Relaxed surfaces of SrNaZr2Zn6 (R3m)

Miller indices refer to the conventional cell with roughly a = 4.3 Å, c = 40.0 Å. A slab's termination, or an adsorbate's site, needn't be the most stable one. Unless it was free, the lattice is the bulk crystal's, which may come from another functional.

A (21-31) slab (8 Na, 8 Sr, 48 Zn and 16 Zr atoms), relaxed in r2SCAN+rVV10 with the first 30 atoms held:
80
Lattice="11.5024 0 0 2.4648 13.5397 0 0 0 26.5079" pbc="T T F"
Zr 5.751 12.094 11.177
Na 5.751 8.787 11.293
Zn 5.751 3.119 11.492
Zn 5.751 0.204 11.594
Zn 8.216 10.811 11.697
Zn 8.216 3.124 11.967
Zn 8.216 0.221 12.068
Zn 10.681 10.835 12.171
Sr 10.681 5.402 12.361
Zr 10.681 1.839 12.486
Zr 13.146 12.144 12.6
Na 1.643 8.836 12.716
Zn 1.643 3.169 12.914
Zn 1.643 0.254 13.016
Zn 4.108 10.861 13.119
Zn 4.108 3.174 13.389
Zn 4.108 0.27 13.49
Zn 6.573 10.885 13.593
Sr 6.573 5.452 13.783
Zr 6.573 1.889 13.908
Zr 9.038 12.194 14.022
Na 9.038 8.886 14.138
Zn 9.038 3.219 14.336
Zn 9.038 0.304 14.439
Zn 11.502 10.911 14.541
Zn 11.502 3.224 14.811
Zn 11.502 0.32 14.913
Zn 2.465 10.935 15.015
Sr 2.465 5.502 15.206
Zr 2.465 1.938 15.331
Zn 8.948 2.658 7.584
Zn 8.948 0.057 7.779
Sr 11.555 4.897 7.822
Zn 11.305 10.936 7.889
Zr 11.393 1.526 8.321
Zr 2.341 12.167 8.442
Zn 2.447 2.729 8.51
Na 2.387 8.721 8.569
Zn 2.388 0.092 8.674
Zn 4.908 11.01 8.78
Zn 4.932 2.804 8.976
Zn 4.961 0.126 9.188
Zn 7.427 10.971 9.228
Sr 7.332 5.115 9.293
Zr 7.399 1.682 9.694
Na 9.832 8.771 9.783
Zr 9.877 12.152 9.849
Zn 9.842 3.082 10.065
Zn 9.851 0.177 10.251
Zn 12.301 10.722 10.285
Zn 0.801 3.038 10.521
Zn 0.819 0.168 10.696
Zn 3.263 10.783 10.736
Sr 3.257 5.241 10.774
Zr 3.297 1.759 11.044
Zr 4.903 12.289 15.432
Na 4.962 8.969 15.695
Zn 4.927 0.365 15.811
Zn 4.949 3.276 15.773
Zn 7.395 11.031 15.972
Zn 7.41 3.293 16.228
Zn 7.398 0.396 16.257
Zn 9.866 10.94 16.443
Zr 9.846 1.938 16.71
Zr 12.3 12.407 16.75
Sr 9.897 5.405 16.85
Na 12.391 9.107 17.077
Zn 0.788 0.451 17.316
Zn 0.817 3.138 17.315
Zn 3.244 11.309 17.477
Zn 3.359 0.466 17.831
Zn 3.302 3.106 17.776
Zn 5.752 11.409 17.921
Zr 5.858 1.902 18.075
Na 8.077 9.086 18.197
Zr 8.327 12.539 18.174
Sr 5.687 5.324 18.308
Zn 8.29 0.471 18.734
Zn 8.307 3.079 18.738
Zn 10.882 11.369 18.808

A (21-34) slab (8 Na, 8 Sr, 48 Zn and 16 Zr atoms), relaxed in r2SCAN+rVV10 with the first 30 atoms held:
80
Lattice="11.5024 0 0 -1.6432 13.6638 0 0 0 27.0152" pbc="T T F"
Zn 9.859 3.239 11.456
Zr 5.751 12.33 11.619
Zn 9.859 0.35 11.861
Zn 0.822 3.293 11.928
Sr 3.286 5.6 12.083
Na 5.751 9.053 12.078
Zn 0.822 0.416 12.331
Zn 8.216 11.108 12.269
Zr 3.286 2.069 12.578
Zn -0.822 11.181 12.738
Zn 5.751 3.437 12.866
Zr 1.643 12.527 13.028
Zn 5.751 0.548 13.271
Zn 8.216 3.491 13.337
Sr 10.681 5.798 13.493
Na 1.643 9.25 13.487
Zn 8.216 0.614 13.74
Zn 4.108 11.306 13.678
Zr 10.681 2.267 13.988
Zn 6.573 11.379 14.147
Zn 1.643 3.634 14.275
Zr 9.038 12.725 14.437
Zn 1.643 0.745 14.68
Zn 4.108 3.688 14.746
Sr 6.573 5.995 14.902
Na 9.038 9.448 14.897
Zn 4.108 0.811 15.15
Zn 0 11.504 15.087
Zr 6.573 2.464 15.397
Zn 2.465 11.577 15.556
Zn 1.546 2.364 7.61
Sr 4.11 4.597 7.617
Zn -0.087 13.462 8.084
Zr 3.995 1.327 8.471
Zn 6.548 2.559 8.531
Zn -0.191 10.822 8.475
Zr 2.343 12.114 8.895
Zn 9.039 2.67 8.986
Zn 4.851 13.612 8.963
Sr -0.03 4.994 9.081
Na 2.526 8.664 9.326
Zn 4.919 11.017 9.336
Zn 9.07 0.022 9.477
Zr 0.004 1.62 9.816
Zn 7.431 11.005 9.798
Zn 2.445 3.038 10.046
Zr 9.882 12.244 10.293
Zn 2.458 0.182 10.53
Zn 4.908 3.072 10.496
Sr 7.367 5.282 10.526
Na 9.83 8.887 10.599
Zn 0.808 10.852 10.872
Zn 4.927 0.217 10.973
Zr 7.405 1.845 11.149
Zn 3.268 10.982 11.313
Zn 9.061 3.846 15.695
Zr 4.903 12.969 15.831
Zn 9.034 0.951 16.038
Zn 0.017 3.907 16.149
Na 4.918 9.713 16.328
Zn 0.006 1.029 16.477
Sr 2.519 6.061 16.55
Zn 7.391 11.752 16.504
Zr 2.454 2.605 16.766
Zn 9.86 11.729 16.972
Zr 0.797 13.218 17.13
Zn 4.928 3.858 17.248
Zn 4.896 1.184 17.529
Zn 7.415 3.881 17.704
Na 0.821 9.956 17.752
Zn 7.467 1.265 18.039
Sr 9.809 6.154 17.986
Zn 3.244 12.194 17.958
Zr 9.968 2.711 18.13
Zn 5.755 12.363 18.398
Zr 8.328 13.506 18.531
Zn 0.921 3.944 18.669
Zn 0.901 1.355 18.934
Na 8.101 10.146 19.002
Zn -0.637 12.39 19.279

A (12-32) slab (8 Na, 8 Sr, 48 Zn and 16 Zr atoms), relaxed in r2SCAN+rVV10 with the first 30 atoms held:
80
Lattice="11.5024 0 0 -4.9296 13.5646 0 0 0 26.6921" pbc="T T F"
Zr 10.681 1.388 11.329
Zn -3.286 10.393 11.485
Sr -0.822 4.944 11.578
Zn -3.286 13.32 11.69
Zn 1.643 2.666 11.894
Zn -0.822 10.367 11.959
Zn -0.822 13.287 12.163
Na 1.643 8.323 12.291
Zn 4.108 2.621 12.367
Zr 1.643 11.624 12.522
Zr 6.573 1.288 12.749
Zn 4.108 10.294 12.905
Sr 6.573 4.845 12.998
Zn 4.108 13.221 13.11
Zn 9.038 2.566 13.314
Zn 6.573 10.268 13.378
Zn 6.573 13.188 13.583
Na -2.465 8.223 13.71
Zn 0 2.521 13.786
Zr -2.465 11.524 13.942
Zr 2.465 1.188 14.168
Zn 0 10.194 14.324
Sr 2.465 4.745 14.418
Zn 0 13.121 14.529
Zn 4.93 2.467 14.733
Zn 2.465 10.168 14.798
Zn 2.465 13.088 15.003
Na 4.93 8.123 15.13
Zn 7.394 2.422 15.206
Zr 4.93 11.425 15.361
Zn -0.184 10.956 7.715
Zn 4.848 0.034 7.883
Zn 4.83 2.634 7.964
Na 2.496 8.756 8.078
Zr 2.352 12.114 8.388
Sr 7.418 4.871 8.472
Zr 7.289 1.447 8.591
Zn 4.92 10.961 8.598
Zn 9.788 0.003 8.785
Zn 9.836 2.654 8.931
Zn 7.43 10.848 9.044
Zn -4.074 13.521 9.295
Zn 0.822 2.637 9.381
Na -1.727 8.625 9.384
Zr -1.621 11.927 9.798
Sr 3.221 4.898 9.946
Zr 3.296 1.431 9.954
Zn 0.811 10.443 10.062
Zn 0.817 13.447 10.353
Zn 5.733 2.788 10.479
Zn 3.283 10.495 10.526
Na 5.775 8.438 10.756
Zn 3.288 13.393 10.797
Zn 8.193 2.73 10.936
Zr 5.772 11.767 11.114
Zr 9.847 1.064 15.606
Zn 7.415 10.112 15.753
Zn -4.107 13.025 15.898
Sr -1.628 4.548 15.994
Zn 0.836 2.334 16.172
Zn -1.619 10.01 16.211
Zn -1.638 13.013 16.343
Zn 3.297 2.344 16.627
Na 0.933 8.065 16.716
Zr 0.803 11.437 16.682
Zr 5.739 0.937 16.955
Zn 3.254 10.254 17.285
Zn 3.252 12.94 17.406
Sr 5.788 4.358 17.45
Zn 8.204 2.045 17.708
Zn 5.771 10.263 17.725
Na 8.197 7.984 17.828
Zn 5.826 12.877 17.915
Zr -3.167 11.402 18.095
Zn 10.687 1.938 18.17
Zr 1.749 0.738 18.317
Zn -0.611 10.175 18.618
Zn -0.741 12.82 18.811
Sr 1.552 4.076 18.921
Zn 4.191 1.851 19.092

A (12-35) slab (8 Na, 8 Sr, 48 Zn and 16 Zr atoms), relaxed in r2SCAN+rVV10 with the first 32 atoms held:
80
Lattice="11.5024 0 0 -0.8216 13.7377 0 0 0 27.1552" pbc="T T F"
Zn 8.216 9.869 11.437
Zn 4.108 2.047 11.51
Zr 6.573 0.682 11.753
Zn 10.681 9.795 11.905
Zn 8.216 12.759 11.943
Na 1.643 7.726 12.024
Zn 9.038 1.895 12.447
Sr 6.573 4.194 12.368
Zn 10.681 12.678 12.41
Zr 1.643 10.986 12.595
Zn 4.108 9.624 12.838
Zn 0 1.801 12.912
Zr 2.465 0.436 13.154
Zn 6.573 9.549 13.307
Zn 4.108 12.514 13.345
Na 9.038 7.481 13.426
Zn 4.93 1.649 13.848
Sr 2.465 3.949 13.77
Zn 6.573 12.432 13.812
Zr 9.038 10.74 13.997
Zn 0 9.378 14.24
Zn 7.394 1.556 14.314
Zr 9.859 0.191 14.556
Zn 2.465 9.303 14.708
Zn 0 12.268 14.746
Na 4.93 7.235 14.827
Sr 9.859 3.703 15.172
Zn 2.465 12.186 15.214
Zn 0.822 1.404 15.25
Zr 4.93 10.495 15.399
Zn 7.394 9.132 15.642
Zn 3.286 1.31 15.715
Zn -0.193 10.847 7.734
Na 2.458 8.586 7.914
Zn -0.08 13.441 8.182
Zn 0.729 2.272 8.536
Zr 2.348 11.908 8.531
Zn 4.912 10.736 8.627
Zr 3.186 1.018 9.036
Na 9.754 8.408 9.087
Zn 7.424 10.606 9.053
Zn 4.861 13.301 9.074
Sr 3.336 4.447 9.276
Zn 5.741 2.176 9.493
Zn 7.432 13.224 9.583
Zr 9.88 11.574 9.92
Zn 8.225 2.143 9.953
Zn 0.804 10.075 10.024
Zr 10.697 0.877 10.392
Zn 3.275 10.076 10.492
Na 5.71 8.033 10.569
Zn 0.816 13.027 10.626
Sr 10.627 4.336 10.724
Zn 1.638 2.168 11.055
Zn 3.29 12.923 11.062
Zr 5.77 11.272 11.21
Zr 4.917 13.656 15.974
Zn 9.872 8.997 16.092
Zn 7.393 12.025 16.095
Na 0.938 7.025 16.419
Zn 9.863 11.971 16.539
Zn 8.229 1.115 16.667
Sr 5.774 3.333 16.705
Zr 0.798 10.368 16.716
Zn 10.689 1.075 17.12
Zn 3.253 9.131 17.192
Zr 0.81 13.388 17.305
Na 8.28 6.757 17.606
Zn 5.767 9.078 17.624
Zn 3.249 11.791 17.59
Sr 1.656 2.984 18.133
Zr 8.33 10.182 18.103
Zn 5.823 11.668 18.089
Zn 4.096 0.682 18.165
Zn 10.879 8.908 18.509
Zn 6.577 0.52 18.619
Zr 8.317 13.042 18.636
Zn 10.755 11.517 18.974
Zn 0.072 0.334 19.527
Sr 8.959 2.554 19.578

A (1 2 -3 11) slab (8 Na, 8 Sr, 48 Zn and 16 Zr atoms), relaxed in r2SCAN+rVV10 with the first 32 atoms held:
80
Lattice="11.5024 0 0 -4.108 14.5026 0 0 0 28.3323" pbc="T T F"
Zn 4.93 4.856 11.966
Zn 6.573 10.992 12.299
Zn 2.465 7.758 12.577
Zr 0 9.424 12.711
Zn -2.465 10.81 12.737
Sr 4.108 13.262 12.666
Zn 9.859 4.508 12.849
Zr 7.394 5.892 12.874
Na 3.286 2.292 13.011
Zn 4.93 7.587 13.019
Zn 0.822 4.344 13.294
Zn 2.465 10.48 13.626
Zn -1.643 7.246 13.904
Zr 7.394 8.912 14.038
Sr 0 12.75 13.994
Zn 4.93 10.298 14.065
Zn 5.751 3.996 14.177
Zr 3.286 5.38 14.202
Na 10.681 1.78 14.339
Zn 0.822 7.075 14.347
Zn 8.216 3.832 14.622
Zn -1.643 9.968 14.954
Zn 5.751 6.734 15.232
Sr 7.394 12.239 15.321
Zr 3.286 8.4 15.366
Zn 0.822 9.786 15.392
Zn 1.643 3.484 15.504
Zr -0.822 4.868 15.529
Na 6.573 1.268 15.667
Zn 8.216 6.563 15.675
Zn 4.108 3.32 15.95
Zn 5.751 9.456 16.282
Na 8.287 4.675 7.643
Zn 5.61 6.703 8.07
Na 4.004 4.093 8.909
Zn -0.843 6.441 8.915
Zn 5.663 9.179 9.032
Zr 8.106 7.61 9.067
Zn 1.665 6.206 9.318
Zn -0.885 8.863 9.871
Zn 5.648 11.65 9.905
Zr 8.115 10.296 10.101
Zn 6.561 5.507 10.171
Zr 4.128 6.993 10.348
Na -0.027 3.43 10.373
Zn 1.686 8.689 10.355
Zn 9.029 5.415 10.621
Zn -0.828 11.344 10.796
Sr -3.249 13.625 11.067
Zn 6.561 8.283 11.336
Zn 1.663 11.249 11.26
Zr 4.118 9.894 11.421
Zn 2.473 5.013 11.502
Zr 0.018 6.448 11.562
Na 7.392 2.818 11.735
Zn 9.041 8.099 11.745
Zn 1.644 6.226 16.506
Zr -0.835 7.849 16.702
Zn 8.214 9.282 16.746
Sr 3.272 11.684 16.726
Zr 6.556 4.475 16.808
Zn 4.114 6.08 16.928
Na 2.529 0.796 16.984
Zn 9.004 3.141 16.99
Zn 0.013 3.029 17.429
Zn 1.655 8.903 17.635
Zn 9.002 5.693 17.923
Zr 6.562 7.324 17.952
Zr 2.571 4.023 18.148
Zn 4.123 8.771 18.066
Sr -0.806 11.025 18.087
Zn 5.116 2.675 18.265
Zn 0.072 5.481 18.396
Zn 9.035 8.145 19.005
Zn 5.009 5.142 19.233
Zr 2.576 6.729 19.18
Zn 0.008 7.904 19.42
Sr 6.612 10.352 19.467
Zn 5.006 7.527 20.282
Sr 2.403 9.588 20.833

A (2 1 -3 10) slab (8 Na, 8 Sr, 48 Zn and 16 Zr atoms), relaxed in r2SCAN+rVV10 with the first 34 atoms held:
80
Lattice="11.5024 0 0 1.6432 14.3387 0 0 0 28.1456" pbc="T T F"
Sr 10.681 6.372 11.729
Zn 8.216 4.08 12.03
Zn 11.502 12.28 12.171
Na 9.038 10.227 12.388
Zn 5.751 1.181 12.543
Zn 2.465 12.444 12.616
Zr 4.93 13.821 12.636
Zr 10.681 3.007 12.908
Zn 1.643 4.405 12.921
Zn 8.216 1.338 12.991
Sr 6.573 6.843 13.072
Zn 4.108 4.551 13.373
Zn 7.394 12.751 13.514
Na 4.93 10.698 13.731
Zn 1.643 1.652 13.886
Zn 9.859 12.915 13.959
Zr 12.324 14.292 13.979
Zn 4.108 1.809 14.334
Zr 6.573 3.478 14.251
Zn 9.038 4.876 14.264
Sr 2.465 7.314 14.415
Zn 11.502 5.021 14.716
Zn 3.286 13.222 14.857
Na 12.324 11.169 15.074
Zn 9.038 2.123 15.229
Zr 6.573 0.424 15.322
Zn 5.751 13.386 15.302
Zr 2.465 3.949 15.594
Zn 4.93 5.346 15.607
Zn 11.502 2.28 15.677
Sr 9.859 7.785 15.758
Zn 7.394 5.492 16.059
Zn 10.681 13.692 16.2
Na 8.216 11.639 16.417
Sr 11.563 4.392 7.495
Zn 8.958 2.298 7.97
Zn 2.455 2.654 8.843
Sr 7.37 5.1 8.884
Zn 10.598 14.215 8.945
Zr 11.392 1.464 9.041
Zn 4.932 2.876 9.264
Zn 2.393 0.199 9.786
Zn 10.496 11.708 9.844
Zr 1.536 13.064 9.996
Zn 9.846 3.472 10.225
Zn 4.967 0.383 10.268
Zr 7.404 2.017 10.289
Sr 3.248 5.722 10.271
Zn 0.804 3.58 10.665
Zn 4.099 12.065 10.663
Na 1.69 9.809 11.114
Zn 6.609 12.142 11.122
Zn 9.852 0.744 11.273
Zr 9.057 13.469 11.351
Zr 3.296 2.502 11.554
Zn 5.752 3.947 11.551
Zn 0.82 0.873 11.7
Zn 4.926 2.591 16.519
Zr 2.443 0.937 16.648
Zn 1.634 13.85 16.662
Zn 7.405 2.767 16.933
Zr 9.849 4.382 16.896
Zn 0.801 5.739 17.097
Sr 5.7 8.092 17.381
Zn 3.289 5.799 17.577
Zn 6.581 14.204 17.555
Na 4.111 12.214 17.742
Zr 9.837 1.449 17.877
Zn 0.779 3.142 17.926
Zn 9.051 14.292 18.009
Zr 5.845 4.735 18.229
Zn 3.351 3.292 18.415
Zn 8.317 6.088 18.467
Zn 0.795 0.631 18.885
Zr 5.868 2.013 19.181
Na 11.584 12.831 19.222
Zn 3.308 0.842 19.287
Zn 8.3 3.59 19.266
Zn 8.379 1.083 20.148
Na 7.32 13.288 20.429

A (1 2 -3 17) slab (9 Na, 9 Sr, 54 Zn and 18 Zr atoms), relaxed in r2SCAN+rVV10 with the first 44 atoms held:
90
Lattice="11.5024 0 0 4.108 15.752 0 0 0 29.1336" pbc="T T F"
Zn 4.108 14.738 11.992
Zn 5.751 5.706 12.132
Zn 4.108 2.229 12.268
Zr 10.681 4.091 12.274
Zn 8.216 5.453 12.533
Na 13.967 12.034 12.59
Zn 9.038 14.246 12.803
Sr 3.286 7.882 12.876
Zn 9.038 1.743 13.083
Zr 6.573 15.605 13.061
Zn 11.502 14.009 13.215
Zn 1.643 4.977 13.354
Zn 11.502 1.5 13.491
Zr 6.573 3.362 13.496
Zn 4.108 4.724 13.755
Na 9.859 11.306 13.812
Zn 4.93 13.517 14.026
Sr 10.681 7.154 14.099
Zn 4.93 1.014 14.305
Zr 13.967 14.877 14.284
Zn 7.394 13.281 14.437
Zn 9.038 4.249 14.576
Zn 7.394 0.772 14.713
Zr 2.465 2.634 14.718
Zn 11.502 3.996 14.978
Na 5.751 10.577 15.035
Zn 12.324 12.789 15.248
Sr 6.573 6.425 15.321
Zn 0.822 0.286 15.528
Zr 9.859 14.148 15.506
Zn 3.286 12.552 15.66
Zn 4.93 3.52 15.799
Zn 3.286 0.043 15.935
Zr 9.859 1.905 15.941
Zn 7.394 3.267 16.2
Na 13.146 9.849 16.257
Sr 2.465 5.697 16.544
Zn 8.216 12.06 16.471
Zr 5.751 13.42 16.729
Zn 12.324 15.309 16.75
Zn 10.681 11.824 16.882
Zn 0.822 2.792 17.021
Zr 5.751 1.177 17.163
Zn 14.789 15.067 17.158
Na 7.478 15.489 7.436
Zn 9.917 1.866 8.094
Zn 0.87 1.45 8.439
Zr 7.314 2.882 8.431
Zn 4.87 4.45 8.705
Na 14.789 14.472 8.828
Zn 5.704 0.778 9.07
Zn 9.794 4.054 9.389
Zn 8.197 0.501 9.509
Zr 3.318 2.093 9.567
Zn 12.358 3.724 9.819
Zr 7.273 5.393 9.809
Zn 4.807 6.829 9.967
Na 10.652 13.514 10.201
Zn 5.762 15.685 10.334
Zr 10.669 1.329 10.668
Zn 5.758 3.173 10.744
Zn 9.842 6.287 10.701
Zn 8.213 15.408 10.715
Zn 8.228 2.98 11.119
Zr 3.285 4.738 11.08
Zn 12.335 6.103 11.134
Sr 7.468 8.514 11.34
Na 6.534 12.736 11.469
Zn 13.15 14.959 11.552
Zr 6.559 0.595 11.819
Zn 1.626 2.467 11.896
Zn 3.296 2.549 17.47
Na 8.981 9.364 17.57
Zn 4.161 11.45 17.831
Sr 9.851 4.887 17.866
Zr 13.166 12.796 17.915
Zn 8.249 14.502 17.882
Zr 1.644 0.436 18.224
Zn 8.224 2.005 18.281
Zn 10.714 14.23 18.391
Zn 10.692 1.747 18.684
Sr 5.765 3.985 19.119
Zn 3.999 13.613 19.227
Zr 13.164 15.334 19.42
Zn 4.087 0.89 19.46
Zn 6.444 14.124 19.655
Zn 6.554 0.73 19.87
Sr 1.679 3.065 20.313
Zn 0.078 0.019 20.54
Sr 9.013 2.074 21.548
